Relaxed surfaces of Ba7Hf4O17 (C2/c)

Miller indices refer to the conventional cell with roughly a = 49.3 Å, b = 4.2 Å, c = 8.4 Å, beta = 95.0°. A slab's termination, or an adsorbate's site, needn't be the most stable one. Unless it was free, the lattice is the bulk crystal's, which may come from another functional.

A (112) slab (56 Ba, 32 Hf and 136 O atoms), relaxed in r2SCAN+rVV10 with the first 92 atoms held:
224
Lattice="11.816 0 0 -0.0499 24.7569 0 0 0 29.1187" pbc="T T F"
O 8.791 9.62 12.198
O 1.467 4.937 12.348
O 4.434 4.938 12.336
O 7.375 4.937 12.348
Hf 2.9 17.105 12.287
Hf 8.792 17.103 12.302
O 10.316 4.935 12.361
O 5.798 12.421 12.422
O 2.905 19.195 12.538
Ba 5.846 19.213 12.553
O 8.787 19.192 12.564
Ba 11.754 19.213 12.553
Hf 2.894 21.255 12.801
Hf 8.798 21.255 12.805
O 2.898 23.322 13.051
Ba 5.846 23.322 13.056
O 8.795 23.321 13.061
Ba 11.754 23.322 13.056
Hf 2.944 0.632 13.307
Hf 8.848 0.632 13.311
O 2.955 2.695 13.548
Ba 5.896 2.674 13.559
O 8.837 2.691 13.574
Ba 11.804 2.674 13.559
O 5.944 9.466 13.69
Hf 2.95 4.784 13.81
Hf 8.843 4.782 13.825
O 4.367 16.95 13.764
O 7.309 16.948 13.776
O 10.276 16.95 13.764
O 1.426 16.952 13.751
O 2.951 12.267 13.914
O 3 6.838 14.008
Ba -0.008 6.702 14.052
Ba 5.896 6.702 14.055
O 8.79 6.823 14.125
Ba 3.23 9.453 14.098
O 0.747 9.36 14.315
O 1.417 21.079 14.266
O 4.368 21.079 14.269
O 7.318 21.078 14.273
O 10.276 21.079 14.269
O 11.109 9.376 14.427
Ba 0.223 12.145 14.374
O 9.492 12.152 14.617
Ba 8.562 9.383 14.67
O 8.038 12.167 14.729
O 1.467 0.45 14.771
O 4.418 0.449 14.775
O 7.368 0.449 14.778
O 10.326 0.449 14.775
Ba 5.555 12.075 14.946
O -0.005 14.705 14.919
O 5.785 14.69 15.036
Ba 2.889 14.826 14.989
Ba 8.794 14.826 14.992
O 5.834 9.261 15.13
Hf 5.835 16.744 15.235
Hf 11.759 16.746 15.219
O 1.477 4.579 15.268
O 4.418 4.578 15.28
O 7.359 4.576 15.293
O 10.326 4.578 15.28
O 2.841 12.062 15.354
O 5.83 18.833 15.496
O 11.764 18.836 15.47
Ba 2.889 18.854 15.485
Ba 8.797 18.854 15.485
Hf 5.841 20.896 15.737
Hf 11.753 20.896 15.733
Ba 2.889 22.963 15.988
O 5.838 22.962 15.994
Ba 8.797 22.963 15.988
O 11.757 22.964 15.983
Hf 5.891 0.273 16.243
Hf 11.803 0.273 16.239
O -0.002 2.336 16.48
Ba 2.939 2.315 16.491
O 5.88 2.333 16.506
Ba 8.847 2.315 16.491
O 2.987 9.107 16.622
Hf -0.007 4.425 16.742
O 1.41 16.591 16.696
O 4.352 16.59 16.709
O 7.319 16.591 16.696
O 10.285 16.593 16.683
Hf 5.886 4.423 16.757
O -0.006 11.908 16.846
O 0.043 6.479 16.94
Ba 2.939 6.343 16.987
Ba 8.851 6.343 16.984
Ba 0.273 9.094 17.03
O 1.601 17.67 8.208
O 10.04 17.666 8.209
O 6.383 16.388 8.29
O 1.32 21.849 8.543
O 4.348 21.877 8.602
Ba 2.586 3.636 8.722
O 9.931 21.83 8.819
Ba 8.952 15.708 8.94
Ba 2.501 15.681 9.047
O 1.751 1.3 9.206
Ba 2.627 19.837 9.184
O 11.778 15.498 9.315
Hf 11.718 17.566 9.264
O 6.09 19.696 9.427
O 4.357 5.255 9.49
O 1.295 5.552 9.457
Hf 5.897 17.694 9.542
Ba 8.979 19.632 9.508
Ba 2.69 23.548 9.621
O 11.699 19.601 9.828
Hf 11.656 21.673 9.775
Hf 5.708 21.686 9.885
O 6.062 23.897 9.863
Ba 8.94 23.569 10.211
O 11.659 23.887 10.174
O 6.205 2.987 10.261
Hf 0.271 1.084 10.443
O 11.514 3.162 10.411
Hf 5.881 0.992 10.561
O 8.877 9.83 10.735
O 4.335 17.238 10.655
Ba 2.956 7.063 10.843
Ba 8.926 3.053 10.902
Hf 5.693 5.059 10.859
O 5.924 12.569 10.943
O 7.264 17.319 10.868
O 10.235 17.274 10.928
Hf 0.133 5.158 10.96
O 6.144 7.026 11.009
O 1.384 17.263 10.965
Ba 6.195 9.757 11.2
O 7.415 21.577 11.244
O 11.505 7.136 11.299
O 3.755 9.672 11.345
Ba 8.836 7.142 11.401
O 1.463 21.537 11.375
O 4.528 21.477 11.433
O 2.3 9.682 11.463
Ba 3.17 12.4 11.472
O 10.347 21.539 11.54
Ba 11.568 9.783 11.626
O 10.166 0.963 11.71
O 0.649 12.386 11.707
O 4.464 0.807 11.814
O 7.331 0.884 11.823
O 11.014 12.42 11.845
Ba 11.725 15.163 11.885
O 1.315 0.86 12.048
Ba 8.546 12.433 12.039
O 3.045 15.022 12.018
O 8.651 15.015 12.106
Ba 5.828 15.113 12.144
O 5.679 6.472 17.048
O 7.47 20.677 16.998
O 1.455 20.661 17.221
O 4.322 20.727 17.236
O 8.126 9.11 17.346
O 9.587 9.092 17.288
O 10.437 20.576 17.339
O 10.252 0.006 17.507
O 4.256 0.077 17.627
Ba 8.989 11.792 17.562
O 5.194 11.893 17.584
Ba -0.027 14.405 17.592
O 7.323 -0.002 17.67
Ba 5.575 9.065 17.686
O 9.092 14.412 17.731
O 1.321 24.748 17.816
O 10.337 4.244 18.077
O 7.397 4.309 18.077
O 2.841 8.862 18.071
Ba 2.672 11.83 18.136
O 2.645 14.554 18.107
Hf 8.659 16.378 18.082
Ba 11.674 18.481 18.142
O 1.5 4.215 18.232
Ba 5.821 14.524 18.217
Hf 3.098 16.506 18.199
O 4.398 4.173 18.315
O 11.696 11.789 18.313
O 6.412 11.821 18.418
Hf 2.901 20.561 18.488
O 9.081 18.383 18.635
Hf 8.521 20.465 18.6
O 2.564 18.569 18.797
Ba 11.612 22.739 18.839
O 8.897 22.422 18.865
O 8.885 1.96 19.227
O 2.681 22.423 19.172
Hf 3.026 24.651 19.178
Hf 8.891 24.634 19.271
Ba 6.037 22.764 19.411
Ba 11.599 1.934 19.516
Hf 2.912 3.921 19.517
O 4.464 16.335 19.549
O 7.517 15.987 19.605
O 2.71 1.909 19.688
O 8.886 6.122 19.666
O 0.052 8.763 19.673
Hf 8.866 4.008 19.771
O 7.047 20.264 19.848
Ba 6.175 1.728 19.896
Ba 6.125 5.911 19.972
Ba 11.675 5.906 19.982
Ba 9.141 8.562 19.988
O 8.845 11.249 20.06
O 6.643 8.553 20.153
O 10.615 24.482 20.226
Ba 6.247 17.926 20.33
O 5.199 8.554 20.372
O 2.745 5.608 20.457
O 3.577 11.062 20.512
O 4.382 24.433 20.458
O 7.414 24.454 20.506
Ba 2.65 8.579 20.597
O 2.115 11.172 20.632
O 10.559 3.925 20.803
Ba 11.439 11.108 20.8
O 7.209 3.905 20.85
Ba 6.247 10.985 20.866
O 11.742 8.517 21.135
O 8.856 10.776 21.463
